Relaxed structures: R-3 ZnSnF6(01-12) on Pca21 ZrO2(210)

2 cells of ZnSnF6(01-12) on 1 of ZrO2(210), with [2-1-10] along [001]; the film is strained by +4.1% and +1.7% in the plane and −0.4% along its normal. The learned potential PET-MAD placed the film on the substrate, for up to three pairs of terminations. DFT then relaxed up to 6 Å on each side of the interface, with the rest of the substrate held and the rest of the film rigid, and the same atoms of each slab alone.

The interface (60 F, 64 O, 10 Sn, 10 Zn and 32 Zr atoms), relaxed in r2SCAN+rVV10:
176
Lattice="5.0854 0 0 0 11.4182 0 0 0 50.4" pbc="T T F"
O 1.183 0.812 6.642
O 0.908 6.383 6.659
Zr 0.156 10.696 7.313
O 1.365 9.082 7.45
Zr 2.077 5.038 7.476
O 0.933 3.413 7.629
O 3.963 8.962 7.627
O 3.45 3.358 7.723
O 3.495 0.03 8.035
Zr 2.285 1.734 8.077
Zr 0.126 7.461 8.182
O 3.485 6.183 8.37
Zr 2.652 9.583 9.055
O 0.963 10.987 9.131
O 0.988 5.552 9.187
Zr 4.877 3.674 9.328
O 1.147 2.076 9.766
O 1.335 8.084 9.88
O 3.71 1.989 9.981
O 3.888 8.02 10.078
O 3.226 4.455 10.39
Zr 2.62 6.39 10.418
Zr 5.037 0.492 10.724
O 3.323 10.703 10.691
O 0.657 3.892 11.417
Zr 2.471 2.771 11.492
Zr 0.025 8.291 11.759
O 0.736 10.186 11.763
O 1.272 6.563 12.072
O 3.814 6.478 12.236
O 1.272 1.2 12.252
O 3.814 1.115 12.415
O 3.252 8.909 12.698
Zr 2.551 10.823 12.724
O 3.252 3.834 13.028
Zr 0.008 4.964 13.012
Zr 2.551 7.206 13.813
O 0.709 8.336 13.797
Zr 0.008 1.347 14.101
O 0.709 3.261 14.127
O 1.272 11.055 14.41
O 1.272 5.692 14.59
O 3.814 10.97 14.574
O 3.814 5.607 14.754
O 3.252 1.983 15.036
Zr 2.551 3.897 15.062
O 3.252 8.326 15.366
Zr 0.008 9.456 15.35
O 0.709 1.41 16.136
Zr 2.551 0.28 16.151
Zr 0.008 5.839 16.439
O 0.709 7.753 16.465
O 1.272 4.129 16.748
O 3.814 4.044 16.912
O 1.272 10.184 16.928
O 3.814 10.099 17.092
O 3.252 6.475 17.374
Zr 2.551 8.389 17.401
O 3.252 1.4 17.704
Zr 0.008 2.53 17.688
Zr 2.551 4.772 18.49
O 0.709 5.902 18.474
O 0.709 0.827 18.804
Zr 0.008 10.331 18.777
O 1.272 8.621 19.086
O 3.814 8.536 19.25
O 1.272 3.258 19.266
O 3.815 3.169 19.46
Zr 2.553 1.462 19.746
O 3.312 10.98 19.786
Zr 5.032 6.956 20.028
O 3.231 5.801 20.103
Zr 2.503 9.215 20.78
O 0.813 10.447 20.808
Zr 0.043 3.391 21.124
O 0.727 5.28 21.103
O 1.307 1.778 21.408
O 1.186 7.759 21.511
O 3.832 1.671 21.596
O 3.706 7.59 21.762
Zr 2.357 6.018 22.225
Zr 0.037 0.154 22.37
O 3.517 10.038 22.429
O 3.543 4.173 22.463
O 0.918 3.591 23.194
Zr 2.651 2.293 23.301
Zr 4.763 8.02 23.46
O 0.87 9.699 23.539
O 1.378 0.774 23.724
O 0.867 6.435 23.651
O 3.869 0.675 23.94
O 3.486 6.293 23.984
Zr 2.608 10.506 24.196
Zr 4.707 4.729 24.282
O 3.484 3.199 25.012
O 3.549 8.891 25.022
F 1.498 4.95 25.52
F 2.408 0.141 25.997
F 0.316 7.465 26.527
F 4.508 4.944 26.671
F 4.879 10.502 26.715
F 0.201 1.803 26.818
Zn 3.548 2.952 26.96
Zn 3.733 8.754 26.961
Sn 1.18 5.832 27.254
Sn 1.175 0.22 27.514
F 2.768 6.979 27.468
F 2.126 9.915 27.837
F 2.057 4.18 27.86
F 2.615 1.481 28.043
F 4.311 3.333 28.968
F 0.418 6.176 29.022
F 4.326 8.935 28.959
F 0.228 0.372 29.202
F 2.717 5.184 30.375
F 2.098 8.077 30.372
F 2.699 10.873 30.369
F 2.056 2.406 30.452
Sn 3.664 3.492 30.83
Sn 3.668 9.195 30.828
Zn 1.115 0.647 30.935
Zn 1.114 6.337 30.889
F 4.6 1.812 31.364
F 0.154 4.588 31.355
F 4.6 7.521 31.364
F 0.154 10.297 31.355
F 1.852 0.893 32.689
F 2.946 3.725 32.686
F 1.852 6.602 32.689
F 2.946 9.434 32.686
F 4.628 0.01 34.018
F 0.182 2.794 34.013
F 4.628 5.719 34.018
F 0.182 8.503 34.013
Sn 1.12 1.117 34.519
Zn 3.664 3.971 34.526
Sn 1.12 6.826 34.519
Zn 3.664 9.68 34.526
F 2.697 2.216 35.024
F 2.057 5.149 35.033
F 2.697 7.925 35.024
F 2.057 10.858 35.033
F 0.403 1.352 36.354
F 4.395 4.229 36.358
F 0.403 7.061 36.354
F 4.395 9.938 36.358
F 2.724 0.421 37.682
F 2.085 3.347 37.687
F 2.724 6.13 37.682
F 2.085 9.056 37.687
Zn 1.121 1.599 38.195
Sn 3.663 4.454 38.187
Zn 1.121 7.308 38.195
Sn 3.663 10.163 38.187
F 4.617 2.789 38.699
F 0.134 5.574 38.696
F 4.617 8.499 38.699
F 0.134 11.283 38.696
F 2.898 4.634 39.995
F 2.898 10.343 39.995
F 1.768 1.798 40.114
F 1.768 7.507 40.114
F 4.781 0.66 41.473
F 0.146 3.591 41.478
F 4.781 6.369 41.473
F 0.146 9.3 41.478
Zn 3.675 4.766 41.806
Zn 3.675 10.475 41.806
Sn 1.165 1.926 42.009
Sn 1.165 7.635 42.009
F 2.278 0.304 42.433
F 2.71 3.144 42.401
F 2.278 6.013 42.433
F 2.71 8.853 42.401
F 0.468 2.023 43.772
F 0.468 7.732 43.772

The strained slab of R-3 ZnSnF6(01-12) alone (60 F, 10 Sn and 10 Zn atoms), relaxed in r2SCAN+rVV10:
80
Lattice="5.0854 0 0 0 11.4182 0 0 0 32" pbc="T T F"
F 1.729 0.207 6.749
F 1.73 5.916 6.75
F 5.018 1.927 8.102
F 4.586 4.812 8.144
F 5.017 7.635 8.102
F 4.586 10.521 8.143
Sn 1.051 0.311 8.513
Sn 1.051 6.02 8.513
Zn 3.634 3.18 8.745
Zn 3.634 8.89 8.744
F 2.517 1.571 9.043
F 2.067 4.362 9.04
F 2.519 7.279 9.042
F 2.067 10.071 9.04
F 0.45 0.445 10.408
F 0.449 6.153 10.408
F 4.403 3.32 10.55
F 4.403 9.029 10.55
F 2.1 2.381 11.847
F 2.693 5.156 11.838
F 2.1 8.09 11.847
F 2.693 10.865 11.838
Zn 1.1 0.64 12.305
Zn 1.1 6.349 12.305
Sn 3.652 3.499 12.361
Sn 3.652 9.208 12.361
F 0.144 4.598 12.842
F 0.144 10.307 12.842
F 4.589 1.822 12.851
F 4.589 7.531 12.851
F 1.841 0.903 14.175
F 2.935 3.735 14.172
F 1.841 6.612 14.175
F 2.935 9.444 14.172
F 4.617 0.02 15.505
F 0.171 2.804 15.5
F 4.617 5.729 15.505
F 0.171 8.513 15.5
Sn 1.109 1.128 16.005
Zn 3.653 3.982 16.013
Sn 1.109 6.837 16.005
Zn 3.653 9.691 16.013
F 2.686 2.226 16.511
F 2.046 5.159 16.52
F 2.686 7.935 16.511
F 2.046 10.868 16.52
F 0.392 1.363 17.841
F 4.384 4.24 17.844
F 0.392 7.072 17.841
F 4.384 9.949 17.844
F 2.714 0.432 19.169
F 2.075 3.357 19.174
F 2.714 6.141 19.169
F 2.075 9.066 19.174
Zn 1.11 1.61 19.682
Sn 3.652 4.465 19.674
Zn 1.11 7.319 19.682
Sn 3.652 10.174 19.674
F 4.606 2.8 20.186
F 0.123 5.584 20.182
F 4.606 8.509 20.186
F 0.123 11.293 20.182
F 2.887 4.644 21.481
F 2.887 10.353 21.481
F 1.758 1.809 21.6
F 1.758 7.518 21.6
F 4.77 0.671 22.959
F 0.135 3.601 22.964
F 4.77 6.38 22.959
F 0.135 9.31 22.964
Zn 3.664 4.777 23.293
Zn 3.664 10.486 23.293
Sn 1.154 1.937 23.496
Sn 1.154 7.646 23.496
F 2.267 0.315 23.92
F 2.699 3.154 23.888
F 2.267 6.024 23.92
F 2.699 8.863 23.888
F 0.457 2.033 25.259
F 0.457 7.742 25.259
